Relaxed structures from a DFT study of these cases:
- a single Rh adatom on bare Si(100), with buckled dimers (p(2×2))
- a 2-atom Rh cluster on bare Si(100), with buckled dimers (p(2×2))
- a 3-atom Rh cluster on bare Si(100), with buckled dimers (p(2×2))

They can include metastable forms and reference structures, such as a clean host or a free molecule. Learned potentials proposed many of the starting structures, and made any amorphous part.

A slab (H16RhSi56, net moment 1 μB), relaxed in r2SCAN+rVV10 with the first 32 atoms held:
73
Lattice="10.8715 0 0 0 10.8715 0 0 0 27.7" pbc="T T F"
H 0.814 0.798 2.007
H 6.227 0.815 2
H 1.92 1.904 2.007
H 7.338 1.927 2
H 3.515 3.532 2.007
H 8.969 3.509 2
H 4.622 4.638 2.007
H 10.08 4.621 2
H 6.25 6.233 2.007
H 0.791 6.251 2
H 7.356 7.34 2.007
H 1.903 7.362 2
H 3.533 8.945 2
H 8.951 8.968 2.007
H 4.644 10.056 2
H 10.057 10.074 2.007
Si 0 0 2.928
Si 5.436 0 2.928
Si 2.718 2.718 2.928
Si 8.154 2.718 2.928
Si 0 5.436 2.928
Si 5.436 5.436 2.928
Si 2.718 8.154 2.928
Si 8.154 8.154 2.928
Si 4.077 1.359 4.287
Si 9.513 1.359 4.287
Si 1.359 4.077 4.287
Si 6.795 4.077 4.287
Si 4.077 6.795 4.287
Si 9.513 6.795 4.287
Si 1.359 9.513 4.287
Si 6.795 9.513 4.287
Si 10.832 2.752 5.639
Si 2.708 5.446 5.649
Si 8.163 5.434 5.636
Si 5.402 8.193 5.64
Si 2.721 10.862 5.636
Si 8.135 0.019 5.651
Si 5.473 2.68 5.653
Si 0.044 8.111 5.66
Si 1.347 1.38 6.906
Si 4.093 4.06 6.921
Si 6.775 6.807 6.908
Si 9.525 9.499 6.903
Si 6.806 1.347 7.108
Si 9.475 4.079 7.062
Si 1.391 6.763 7.099
Si 4.074 9.55 7.061
Si 10.844 0.011 8.235
Si 2.711 2.706 8.242
Si 5.448 5.443 8.242
Si 8.145 8.182 8.239
Si 5.411 0.009 8.506
Si 8.144 2.742 8.506
Si 10.836 5.381 8.469
Si 2.771 8.191 8.47
Si 1.328 3.869 9.731
Rh 1.898 6.259 9.655
Si 4.281 6.822 9.729
Si 9.444 6.825 9.708
Si 1.327 9.586 9.705
Si 9.656 1.416 9.761
Si 4.082 1.52 9.779
Si 6.633 4.072 9.778
Si 6.736 9.37 9.765
Si 2.014 0.776 10.536
Si 7.382 6.138 10.535
Si 8.72 10.305 10.46
Si 3.374 4.777 10.575
Si 10.354 8.674 10.831
Si 4.971 3.182 11.234
Si 5.845 7.731 11.245
Si 0.416 2.31 11.252

A slab (H16RhSi56), relaxed in r2SCAN+rVV10 with the first 32 atoms held:
73
Lattice="10.8715 0 0 0 10.8715 0 0 0 27.7" pbc="T T F"
H 0.814 0.798 2.007
H 6.227 0.815 2
H 1.92 1.904 2.007
H 7.338 1.927 2
H 3.515 3.532 2.007
H 8.969 3.509 2
H 4.622 4.638 2.007
H 10.08 4.621 2
H 6.25 6.233 2.007
H 0.791 6.251 2
H 7.356 7.34 2.007
H 1.903 7.362 2
H 3.533 8.945 2
H 8.951 8.968 2.007
H 4.644 10.056 2
H 10.057 10.074 2.007
Si 0 0 2.928
Si 5.436 0 2.928
Si 2.718 2.718 2.928
Si 8.154 2.718 2.928
Si 0 5.436 2.928
Si 5.436 5.436 2.928
Si 2.718 8.154 2.928
Si 8.154 8.154 2.928
Si 4.077 1.359 4.287
Si 9.513 1.359 4.287
Si 1.359 4.077 4.287
Si 6.795 4.077 4.287
Si 4.077 6.795 4.287
Si 9.513 6.795 4.287
Si 1.359 9.513 4.287
Si 6.795 9.513 4.287
Si 8.146 0.008 5.649
Si 10.832 2.755 5.641
Si 8.16 5.428 5.627
Si 5.399 8.193 5.641
Si 2.726 10.865 5.627
Si 5.487 2.667 5.674
Si 2.705 5.449 5.652
Si 0.037 8.117 5.659
Si 1.353 1.38 6.895
Si 4.094 4.06 6.914
Si 6.774 6.801 6.895
Si 9.526 9.499 6.932
Si 6.841 1.313 7.125
Si 9.507 4.122 7.064
Si 1.376 6.778 7.111
Si 4.032 9.518 7.064
Si 0.019 0.024 8.234
Si 2.7 2.732 8.233
Si 5.423 5.454 8.233
Si 8.13 8.135 8.234
Si 8.173 2.826 8.522
Si 10.864 5.438 8.532
Si 2.716 8.162 8.532
Si 5.328 10.853 8.522
Rh 7.39 0.764 9.573
Si 9.747 1.463 9.696
Si 6.691 9.278 9.696
Si 4.022 1.514 9.771
Si 1.35 3.928 9.783
Si 6.64 4.132 9.771
Si 4.226 6.804 9.783
Si 9.492 6.946 9.777
Si 1.208 9.534 9.777
Si 8.856 10.17 10.443
Si 1.97 0.733 10.537
Si 3.428 4.726 10.497
Si 7.422 6.184 10.536
Si 4.999 3.155 11.218
Si 10.404 8.622 11.222
Si 0.42 2.297 11.28
Si 5.857 7.734 11.28

A slab (H16RhSi56), relaxed in PBEsol with the first 32 atoms held:
73
Lattice="10.8715 0 0 0 10.8715 0 0 0 27.7" pbc="T T F"
H 0.814 0.798 2.007
H 6.227 0.815 2
H 1.92 1.904 2.007
H 7.338 1.927 2
H 3.515 3.532 2.007
H 8.969 3.509 2
H 4.622 4.638 2.007
H 10.08 4.621 2
H 6.25 6.233 2.007
H 0.791 6.251 2
H 7.356 7.34 2.007
H 1.903 7.362 2
H 3.533 8.945 2
H 8.951 8.968 2.007
H 4.644 10.056 2
H 10.057 10.074 2.007
Si 0 0 2.928
Si 5.436 0 2.928
Si 2.718 2.718 2.928
Si 8.154 2.718 2.928
Si 0 5.436 2.928
Si 5.436 5.436 2.928
Si 2.718 8.154 2.928
Si 8.154 8.154 2.928
Si 4.077 1.359 4.287
Si 9.513 1.359 4.287
Si 1.359 4.077 4.287
Si 6.795 4.077 4.287
Si 4.077 6.795 4.287
Si 9.513 6.795 4.287
Si 1.359 9.513 4.287
Si 6.795 9.513 4.287
Si 8.149 0.005 5.644
Si 10.83 2.757 5.636
Si 8.157 5.433 5.62
Si 5.397 8.196 5.636
Si 2.721 10.869 5.62
Si 5.492 2.662 5.678
Si 2.706 5.448 5.65
Si 0.036 8.118 5.664
Si 1.353 1.386 6.891
Si 4.094 4.06 6.914
Si 6.768 6.801 6.891
Si 9.522 9.503 6.946
Si 9.508 4.13 7.048
Si 4.024 9.517 7.048
Si 6.848 1.306 7.115
Si 1.379 6.775 7.107
Si 0.022 0.033 8.24
Si 2.699 2.731 8.233
Si 5.423 5.455 8.233
Si 8.121 8.131 8.24
Si 8.173 2.85 8.505
Si 10.865 5.432 8.517
Si 2.722 8.161 8.518
Si 5.304 10.853 8.505
Rh 7.365 0.789 9.477
Si 9.748 1.501 9.685
Si 6.653 9.277 9.685
Si 4.03 1.52 9.766
Si 1.332 3.913 9.775
Si 6.635 4.123 9.766
Si 4.241 6.822 9.776
Si 9.504 6.943 9.761
Si 1.211 9.522 9.761
Si 8.875 10.15 10.243
Si 3.437 4.717 10.429
Si 1.954 0.746 10.483
Si 7.409 6.2 10.483
Si 4.997 3.157 11.224
Si 10.376 8.65 11.193
Si 0.417 2.296 11.303
Si 5.858 7.737 11.303

A slab (H16RhSi56), relaxed in rev-vdW-DF2 with the first 32 atoms held:
73
Lattice="10.8715 0 0 0 10.8715 0 0 0 27.7" pbc="T T F"
H 0.814 0.798 2.007
H 6.227 0.815 2
H 1.92 1.904 2.007
H 7.338 1.927 2
H 3.515 3.532 2.007
H 8.969 3.509 2
H 4.622 4.638 2.007
H 10.08 4.621 2
H 6.25 6.233 2.007
H 0.791 6.251 2
H 7.356 7.34 2.007
H 1.903 7.362 2
H 3.533 8.945 2
H 8.951 8.968 2.007
H 4.644 10.056 2
H 10.057 10.074 2.007
Si 0 0 2.928
Si 5.436 0 2.928
Si 2.718 2.718 2.928
Si 8.154 2.718 2.928
Si 0 5.436 2.928
Si 5.436 5.436 2.928
Si 2.718 8.154 2.928
Si 8.154 8.154 2.928
Si 4.077 1.359 4.287
Si 9.513 1.359 4.287
Si 1.359 4.077 4.287
Si 6.795 4.077 4.287
Si 4.077 6.795 4.287
Si 9.513 6.795 4.287
Si 1.359 9.513 4.287
Si 6.795 9.513 4.287
Si 8.159 5.429 5.635
Si 2.725 10.866 5.635
Si 8.146 0.009 5.66
Si 5.484 2.67 5.683
Si 10.835 2.752 5.652
Si 2.706 5.448 5.662
Si 0.035 8.119 5.671
Si 5.402 8.191 5.652
Si 1.355 1.378 6.919
Si 4.093 4.061 6.939
Si 6.777 6.8 6.919
Si 9.523 9.502 6.958
Si 6.838 1.316 7.141
Si 9.51 4.125 7.077
Si 1.377 6.777 7.127
Si 4.029 9.515 7.077
Si 0.016 0.027 8.268
Si 2.702 2.728 8.267
Si 5.426 5.452 8.267
Si 8.127 8.139 8.268
Si 8.175 2.823 8.538
Si 5.332 10.851 8.538
Si 10.864 5.437 8.556
Si 2.717 8.162 8.556
Rh 7.399 0.755 9.638
Si 9.756 1.475 9.74
Si 6.679 9.269 9.741
Si 4.037 1.508 9.809
Si 1.341 3.922 9.823
Si 6.646 4.118 9.809
Si 4.232 6.813 9.823
Si 9.497 6.948 9.817
Si 1.206 9.529 9.817
Si 3.433 4.721 10.535
Si 8.861 10.165 10.54
Si 1.974 0.734 10.588
Si 7.42 6.18 10.588
Si 5.019 3.135 11.297
Si 10.427 8.598 11.31
Si 0.41 2.309 11.372
Si 5.845 7.744 11.372

A slab (H16Rh2Si56), relaxed in r2SCAN+rVV10 with the first 32 atoms held:
74
Lattice="10.8715 0 0 0 10.8715 0 0 0 27.7" pbc="T T F"
H 0.814 0.798 2.007
H 6.227 0.815 2
H 1.92 1.904 2.007
H 7.338 1.927 2
H 3.515 3.532 2.007
H 8.969 3.509 2
H 4.622 4.638 2.007
H 10.08 4.621 2
H 6.25 6.233 2.007
H 0.791 6.251 2
H 7.356 7.34 2.007
H 1.903 7.362 2
H 3.533 8.945 2
H 8.951 8.968 2.007
H 4.644 10.056 2
H 10.057 10.074 2.007
Si 0 0 2.928
Si 5.436 0 2.928
Si 2.718 2.718 2.928
Si 8.154 2.718 2.928
Si 0 5.436 2.928
Si 5.436 5.436 2.928
Si 2.718 8.154 2.928
Si 8.154 8.154 2.928
Si 4.077 1.359 4.287
Si 9.513 1.359 4.287
Si 1.359 4.077 4.287
Si 6.795 4.077 4.287
Si 4.077 6.795 4.287
Si 9.513 6.795 4.287
Si 1.359 9.513 4.287
Si 6.795 9.513 4.287
Si 8.17 5.394 5.627
Si 0.04 8.124 5.616
Si 5.372 8.205 5.644
Si 2.714 10.866 5.65
Si 8.124 0.04 5.654
Si 5.468 2.707 5.663
Si 10.842 2.744 5.659
Si 2.734 5.433 5.67
Si 6.739 6.756 6.844
Si 9.56 9.531 6.87
Si 1.364 1.386 6.954
Si 4.125 4.074 7.003
Si 1.364 6.789 7.047
Si 6.807 1.393 7.118
Si 9.484 4.067 7.096
Si 4.011 9.527 7.102
Si 8.253 7.995 8.05
Si 10.787 0.084 8.272
Si 2.799 2.655 8.327
Si 5.433 5.536 8.35
Si 0.078 5.375 8.429
Si 5.471 10.812 8.425
Si 2.587 8.198 8.495
Si 8.109 2.793 8.581
Si 7.147 9.395 9.441
Si 9.496 6.759 9.644
Si 9.586 1.396 9.826
Si 1.395 3.921 9.774
Si 4.1 6.924 9.788
Si 1.138 9.605 9.822
Si 6.674 4.237 9.908
Si 4.09 1.399 9.964
Si 3.402 4.818 10.526
Si 9.816 8.931 10.528
Si 1.91 0.807 10.603
Si 7.566 6.253 10.837
Rh 5.794 10.695 10.774
Si 8.301 10.663 11.1
Si 0.336 2.386 11.26
Si 4.96 3.249 11.255
Si 5.111 8.551 11.303
Rh 7.336 8.382 11.635

A slab (H16Rh2Si56), relaxed in r2SCAN+rVV10 with the first 32 atoms held:
74
Lattice="10.8715 0 0 0 10.8715 0 0 0 27.7" pbc="T T F"
H 0.814 0.798 2.007
H 6.227 0.815 2
H 1.92 1.904 2.007
H 7.338 1.927 2
H 3.515 3.532 2.007
H 8.969 3.509 2
H 4.622 4.638 2.007
H 10.08 4.621 2
H 6.25 6.233 2.007
H 0.791 6.251 2
H 7.356 7.34 2.007
H 1.903 7.362 2
H 3.533 8.945 2
H 8.951 8.968 2.007
H 4.644 10.056 2
H 10.057 10.074 2.007
Si 0 0 2.928
Si 5.436 0 2.928
Si 2.718 2.718 2.928
Si 8.154 2.718 2.928
Si 0 5.436 2.928
Si 5.436 5.436 2.928
Si 2.718 8.154 2.928
Si 8.154 8.154 2.928
Si 4.077 1.359 4.287
Si 9.513 1.359 4.287
Si 1.359 4.077 4.287
Si 6.795 4.077 4.287
Si 4.077 6.795 4.287
Si 9.513 6.795 4.287
Si 1.359 9.513 4.287
Si 6.795 9.513 4.287
Si 8.143 0.011 5.639
Si 10.834 2.744 5.647
Si 8.156 5.438 5.647
Si 0.069 8.085 5.635
Si 5.41 8.191 5.647
Si 2.717 10.87 5.647
Si 5.45 2.704 5.653
Si 2.713 5.441 5.66
Si 1.322 1.359 6.942
Si 6.796 6.833 6.942
Si 9.552 9.474 6.853
Si 4.082 4.073 6.972
Si 6.794 1.36 7.056
Si 9.498 4.098 7.064
Si 1.394 6.76 7.119
Si 4.056 9.528 7.063
Si 8.233 8.168 8.236
Si 10.858 10.793 8.236
Si 2.666 2.721 8.295
Si 5.434 5.489 8.294
Si 5.413 0.027 8.446
Si 8.127 2.741 8.446
Si 10.87 5.396 8.507
Si 2.758 8.156 8.507
Si 9.633 1.343 9.601
Si 6.81 9.392 9.601
Si 4.062 1.479 9.775
Si 6.675 4.091 9.776
Si 9.56 6.91 9.768
Si 1.244 9.465 9.768
Si 1.305 3.91 9.856
Si 4.243 6.849 9.855
Si 2.032 0.648 10.536
Si 3.387 4.766 10.507
Si 7.506 6.122 10.536
Si 0.383 2.138 11.171
Si 4.97 3.184 11.172
Si 6.016 7.771 11.17
Si 0.056 8.098 11.306
Si 9.31 9.715 11.52
Rh 9.143 1.016 11.734
Rh 7.138 9.883 11.734

A slab (H16Rh2Si56), relaxed in r2SCAN+rVV10 with the first 32 atoms held:
74
Lattice="10.8715 0 0 0 10.8715 0 0 0 27.7" pbc="T T F"
H 0.814 0.798 2.007
H 6.227 0.815 2
H 1.92 1.904 2.007
H 7.338 1.927 2
H 3.515 3.532 2.007
H 8.969 3.509 2
H 4.622 4.638 2.007
H 10.08 4.621 2
H 6.25 6.233 2.007
H 0.791 6.251 2
H 7.356 7.34 2.007
H 1.903 7.362 2
H 3.533 8.945 2
H 8.951 8.968 2.007
H 4.644 10.056 2
H 10.057 10.074 2.007
Si 0 0 2.928
Si 5.436 0 2.928
Si 2.718 2.718 2.928
Si 8.154 2.718 2.928
Si 0 5.436 2.928
Si 5.436 5.436 2.928
Si 2.718 8.154 2.928
Si 8.154 8.154 2.928
Si 4.077 1.359 4.287
Si 9.513 1.359 4.287
Si 1.359 4.077 4.287
Si 6.795 4.077 4.287
Si 4.077 6.795 4.287
Si 9.513 6.795 4.287
Si 1.359 9.513 4.287
Si 6.795 9.513 4.287
Si 8.144 0.004 5.624
Si 5.469 2.679 5.631
Si 2.7 5.436 5.648
Si 5.418 8.191 5.634
Si 2.703 10.868 5.629
Si 10.827 2.775 5.659
Si 8.185 5.433 5.67
Si 0.044 8.102 5.653
Si 1.31 1.361 6.922
Si 4.068 4.029 6.916
Si 6.806 6.837 6.945
Si 9.516 9.484 6.904
Si 6.827 1.347 7.043
Si 4.027 9.508 7.02
Si 1.375 6.755 7.116
Si 9.535 4.135 7.152
Si 5.394 5.461 8.187
Si 10.826 10.85 8.237
Si 2.662 2.712 8.275
Si 8.164 8.216 8.324
Si 8.177 2.704 8.445
Si 5.38 10.87 8.356
Si 2.766 8.106 8.469
Si 0.036 5.477 8.631
Si 6.752 4.256 9.637
Si 9.757 1.445 9.748
Si 4.158 1.496 9.702
Si 6.633 9.393 9.668
Si 1.34 9.544 9.655
Si 4.241 6.754 9.793
Si 1.458 3.945 9.897
Si 9.574 7.08 9.917
Si 2.129 0.722 10.407
Si 7.459 6.307 10.518
Si 3.594 4.659 10.619
Rh 7.616 2.36 10.755
Si 7.652 0.119 10.989
Si 5.229 3.047 11.11
Si 10.357 9.1 11.052
Si 5.808 7.792 11.212
Si 0.537 2.192 11.253
Rh 9.684 0.243 11.766

A slab (H16Rh2Si56), relaxed in r2SCAN+rVV10 with the first 32 atoms held:
74
Lattice="10.8715 0 0 0 10.8715 0 0 0 27.7" pbc="T T F"
H 0.814 0.798 2.007
H 6.227 0.815 2
H 1.92 1.904 2.007
H 7.338 1.927 2
H 3.515 3.532 2.007
H 8.969 3.509 2
H 4.622 4.638 2.007
H 10.08 4.621 2
H 6.25 6.233 2.007
H 0.791 6.251 2
H 7.356 7.34 2.007
H 1.903 7.362 2
H 3.533 8.945 2
H 8.951 8.968 2.007
H 4.644 10.056 2
H 10.057 10.074 2.007
Si 0 0 2.928
Si 5.436 0 2.928
Si 2.718 2.718 2.928
Si 8.154 2.718 2.928
Si 0 5.436 2.928
Si 5.436 5.436 2.928
Si 2.718 8.154 2.928
Si 8.154 8.154 2.928
Si 4.077 1.359 4.287
Si 9.513 1.359 4.287
Si 1.359 4.077 4.287
Si 6.795 4.077 4.287
Si 4.077 6.795 4.287
Si 9.513 6.795 4.287
Si 1.359 9.513 4.287
Si 6.795 9.513 4.287
Si 5.46 2.705 5.631
Si 10.84 2.741 5.629
Si 8.154 5.431 5.624
Si 0.051 8.125 5.65
Si 2.729 10.846 5.647
Si 8.144 10.864 5.637
Si 2.702 5.471 5.675
Si 5.391 8.193 5.66
Si 1.315 1.331 6.914
Si 4.095 4.082 6.944
Si 6.768 6.792 6.925
Si 9.513 9.465 6.925
Si 6.778 1.323 7.022
Si 9.495 4.094 7.023
Si 4.053 9.529 7.123
Si 1.407 6.856 7.15
Si 2.746 2.633 8.192
Si 5.476 5.43 8.324
Si 8.165 8.091 8.252
Si 0.017 10.792 8.274
Si 8.132 2.686 8.358
Si 0 5.439 8.407
Si 5.403 0.051 8.482
Si 2.766 8.204 8.643
Si 1.661 4.182 9.55
Si 9.652 1.447 9.642
Si 6.669 3.945 9.692
Si 6.873 9.515 9.677
Si 4.024 1.507 9.798
Si 9.572 7.041 9.838
Si 4.394 6.896 9.917
Si 1.26 9.632 9.916
Si 8.929 10.289 10.42
Si 3.704 4.776 10.492
Rh 10.486 4.827 10.641
Si 0.465 2.541 10.838
Si 2.09 0.741 10.91
Si 8.241 5.036 10.985
Si 6.315 7.728 11.093
Si 5.097 3.058 11.245
Si 10.39 8.701 11.288
Rh 8.345 7.056 11.822

A slab (H16Rh2Si56), relaxed in PBEsol with the first 32 atoms held:
74
Lattice="10.8715 0 0 0 10.8715 0 0 0 27.7" pbc="T T F"
H 0.814 0.798 2.007
H 6.227 0.815 2
H 1.92 1.904 2.007
H 7.338 1.927 2
H 3.515 3.532 2.007
H 8.969 3.509 2
H 4.622 4.638 2.007
H 10.08 4.621 2
H 6.25 6.233 2.007
H 0.791 6.251 2
H 7.356 7.34 2.007
H 1.903 7.362 2
H 3.533 8.945 2
H 8.951 8.968 2.007
H 4.644 10.056 2
H 10.057 10.074 2.007
Si 0 0 2.928
Si 5.436 0 2.928
Si 2.718 2.718 2.928
Si 8.154 2.718 2.928
Si 0 5.436 2.928
Si 5.436 5.436 2.928
Si 2.718 8.154 2.928
Si 8.154 8.154 2.928
Si 4.077 1.359 4.287
Si 9.513 1.359 4.287
Si 1.359 4.077 4.287
Si 6.795 4.077 4.287
Si 4.077 6.795 4.287
Si 9.513 6.795 4.287
Si 1.359 9.513 4.287
Si 6.795 9.513 4.287
Si 8.145 0.002 5.617
Si 5.469 2.676 5.631
Si 2.705 5.429 5.649
Si 0.05 8.094 5.648
Si 5.418 8.195 5.632
Si 2.703 10.869 5.624
Si 10.821 2.782 5.658
Si 8.182 5.435 5.665
Si 1.302 1.352 6.911
Si 4.051 4.004 6.924
Si 6.789 6.821 6.941
Si 9.505 9.465 6.886
Si 6.83 1.345 7.032
Si 4.035 9.521 7.013
Si 9.538 4.155 7.145
Si 1.382 6.753 7.109
Si 5.377 5.439 8.191
Si 10.815 10.831 8.218
Si 2.63 2.701 8.294
Si 8.145 8.207 8.317
Si 5.382 0.016 8.354
Si 8.18 2.712 8.415
Si 2.789 8.1 8.445
Si 0.035 5.499 8.629
Si 6.816 4.31 9.615
Si 1.402 9.579 9.616
Si 4.22 1.548 9.72
Si 9.781 1.488 9.672
Si 6.618 9.386 9.661
Si 4.255 6.77 9.786
Si 1.428 3.953 9.904
Si 9.625 7.153 9.914
Si 2.148 0.802 10.332
Si 3.626 4.634 10.52
Si 7.488 6.397 10.451
Rh 7.621 2.395 10.724
Si 10.368 9.247 10.937
Si 7.626 0.139 10.969
Si 5.291 3.079 11.15
Si 5.803 7.81 11.248
Si 0.516 2.194 11.255
Rh 9.678 0.364 11.713

A slab (H16Rh2Si56), relaxed in rev-vdW-DF2 with the first 32 atoms held:
74
Lattice="10.8715 0 0 0 10.8715 0 0 0 27.7" pbc="T T F"
H 0.814 0.798 2.007
H 6.227 0.815 2
H 1.92 1.904 2.007
H 7.338 1.927 2
H 3.515 3.532 2.007
H 8.969 3.509 2
H 4.622 4.638 2.007
H 10.08 4.621 2
H 6.25 6.233 2.007
H 0.791 6.251 2
H 7.356 7.34 2.007
H 1.903 7.362 2
H 3.533 8.945 2
H 8.951 8.968 2.007
H 4.644 10.056 2
H 10.057 10.074 2.007
Si 0 0 2.928
Si 5.436 0 2.928
Si 2.718 2.718 2.928
Si 8.154 2.718 2.928
Si 0 5.436 2.928
Si 5.436 5.436 2.928
Si 2.718 8.154 2.928
Si 8.154 8.154 2.928
Si 4.077 1.359 4.287
Si 9.513 1.359 4.287
Si 1.359 4.077 4.287
Si 6.795 4.077 4.287
Si 4.077 6.795 4.287
Si 9.513 6.795 4.287
Si 1.359 9.513 4.287
Si 6.795 9.513 4.287
Si 8.146 0.003 5.634
Si 5.469 2.68 5.644
Si 5.419 8.191 5.644
Si 2.701 10.869 5.637
Si 10.828 2.774 5.67
Si 2.7 5.436 5.659
Si 8.183 5.433 5.681
Si 0.044 8.101 5.664
Si 1.308 1.357 6.942
Si 4.064 4.028 6.939
Si 9.514 9.48 6.925
Si 6.804 6.835 6.966
Si 4.027 9.511 7.033
Si 6.828 1.346 7.06
Si 1.375 6.755 7.135
Si 9.538 4.137 7.168
Si 5.384 5.465 8.219
Si 2.653 2.711 8.305
Si 10.827 10.843 8.27
Si 5.381 0.002 8.378
Si 8.164 8.212 8.358
Si 8.177 2.702 8.471
Si 2.769 8.11 8.492
Si 0.031 5.482 8.659
Si 4.176 1.512 9.731
Si 6.763 4.266 9.667
Si 6.622 9.386 9.698
Si 1.351 9.548 9.697
Si 9.781 1.459 9.779
Si 4.249 6.778 9.835
Si 1.447 3.947 9.933
Si 9.581 7.086 9.964
Si 2.149 0.729 10.461
Si 3.596 4.67 10.649
Si 7.459 6.311 10.583
Rh 7.625 2.366 10.809
Si 7.626 0.111 11.049
Si 10.372 9.108 11.12
Si 5.244 3.045 11.18
Si 0.539 2.202 11.34
Si 5.793 7.817 11.306
Rh 9.679 0.27 11.819

A slab (H16Rh3Si56, net moment 1 μB), relaxed in r2SCAN+rVV10 with the first 32 atoms held:
75
Lattice="10.8715 0 0 0 10.8715 0 0 0 27.7" pbc="T T F"
H 0.814 0.798 2.007
H 6.227 0.815 2
H 1.92 1.904 2.007
H 7.338 1.927 2
H 3.515 3.532 2.007
H 8.969 3.509 2
H 4.622 4.638 2.007
H 10.08 4.621 2
H 6.25 6.233 2.007
H 0.791 6.251 2
H 7.356 7.34 2.007
H 1.903 7.362 2
H 3.533 8.945 2
H 8.951 8.968 2.007
H 4.644 10.056 2
H 10.057 10.074 2.007
Si 0 0 2.928
Si 5.436 0 2.928
Si 2.718 2.718 2.928
Si 8.154 2.718 2.928
Si 0 5.436 2.928
Si 5.436 5.436 2.928
Si 2.718 8.154 2.928
Si 8.154 8.154 2.928
Si 4.077 1.359 4.287
Si 9.513 1.359 4.287
Si 1.359 4.077 4.287
Si 6.795 4.077 4.287
Si 4.077 6.795 4.287
Si 9.513 6.795 4.287
Si 1.359 9.513 4.287
Si 6.795 9.513 4.287
Si 5.484 2.719 5.627
Si 2.727 5.399 5.642
Si 0.01 8.14 5.636
Si 5.41 8.183 5.621
Si 2.689 10.85 5.61
Si 8.143 0.017 5.672
Si 10.856 2.757 5.672
Si 8.175 5.424 5.676
Si 1.382 1.373 6.945
Si 6.789 6.845 6.938
Si 4.11 4.047 6.972
Si 1.308 6.7 6.986
Si 4.005 9.481 6.978
Si 9.562 9.543 6.974
Si 6.794 1.388 7.09
Si 9.518 4.082 7.136
Si 4.872 0.508 8.169
Si 3.195 2.238 8.15
Si 0.07 0.03 8.325
Si 5.426 5.496 8.277
Si 8.091 8.262 8.276
Si 2.587 8.024 8.366
Si 8.178 2.711 8.54
Si 10.868 5.483 8.524
Rh 4.288 9.285 9.443
Si 6.672 9.721 9.576
Si 6.793 4.249 9.736
Si 1.293 9.445 9.741
Si 4.08 6.747 9.764
Si 9.584 7.101 9.77
Si 9.61 1.286 9.854
Si 1.185 4.348 10.288
Si 2.977 0.161 10.438
Rh 2.875 2.437 10.427
Si 7.524 6.357 10.506
Rh 5.22 0.745 10.598
Si 5.064 3.071 10.851
Si 0.541 2.299 10.988
Si 8.819 10.204 10.972
Si 3.296 4.917 11.093
Si 5.862 7.965 11.064
Si 10.568 8.605 11.315
Si 6.675 10.156 11.923

A slab (H16Rh3Si56, net moment 1 μB), relaxed in PBEsol with the first 32 atoms held:
75
Lattice="10.8715 0 0 0 10.8715 0 0 0 27.7" pbc="T T F"
H 0.814 0.798 2.007
H 6.227 0.815 2
H 1.92 1.904 2.007
H 7.338 1.927 2
H 3.515 3.532 2.007
H 8.969 3.509 2
H 4.622 4.638 2.007
H 10.08 4.621 2
H 6.25 6.233 2.007
H 0.791 6.251 2
H 7.356 7.34 2.007
H 1.903 7.362 2
H 3.533 8.945 2
H 8.951 8.968 2.007
H 4.644 10.056 2
H 10.057 10.074 2.007
Si 0 0 2.928
Si 5.436 0 2.928
Si 2.718 2.718 2.928
Si 8.154 2.718 2.928
Si 0 5.436 2.928
Si 5.436 5.436 2.928
Si 2.718 8.154 2.928
Si 8.154 8.154 2.928
Si 4.077 1.359 4.287
Si 9.513 1.359 4.287
Si 1.359 4.077 4.287
Si 6.795 4.077 4.287
Si 4.077 6.795 4.287
Si 9.513 6.795 4.287
Si 1.359 9.513 4.287
Si 6.795 9.513 4.287
Si 5.487 2.712 5.628
Si 2.731 5.4 5.631
Si 0.011 8.141 5.631
Si 5.409 8.182 5.616
Si 2.692 10.853 5.611
Si 8.146 0.011 5.67
Si 10.848 2.763 5.665
Si 8.176 5.423 5.674
Si 1.37 1.372 6.932
Si 6.786 6.841 6.932
Si 4.109 4.051 6.962
Si 1.306 6.693 6.968
Si 3.99 9.461 6.971
Si 9.563 9.534 6.974
Si 6.796 1.374 7.09
Si 9.517 4.085 7.133
Si 4.846 0.521 8.142
Si 3.177 2.248 8.127
Si 0.065 0.03 8.322
Si 5.416 5.501 8.271
Si 8.077 8.259 8.278
Si 2.566 8.021 8.364
Si 8.179 2.708 8.528
Si 0.011 5.478 8.516
Rh 4.303 9.279 9.406
Si 6.682 9.809 9.507
Si 6.81 4.262 9.709
Si 1.27 9.437 9.741
Si 9.607 1.291 9.844
Si 4.069 6.749 9.759
Si 9.629 7.124 9.756
Si 1.223 4.347 10.271
Si 2.969 0.158 10.385
Rh 2.89 2.435 10.4
Si 7.53 6.408 10.395
Rh 5.224 0.748 10.551
Si 5.077 3.072 10.794
Si 0.577 2.276 10.944
Si 8.81 10.193 10.919
Si 5.864 8.003 10.991
Si 3.315 4.929 11.151
Si 10.562 8.614 11.343
Si 6.659 10.171 11.887
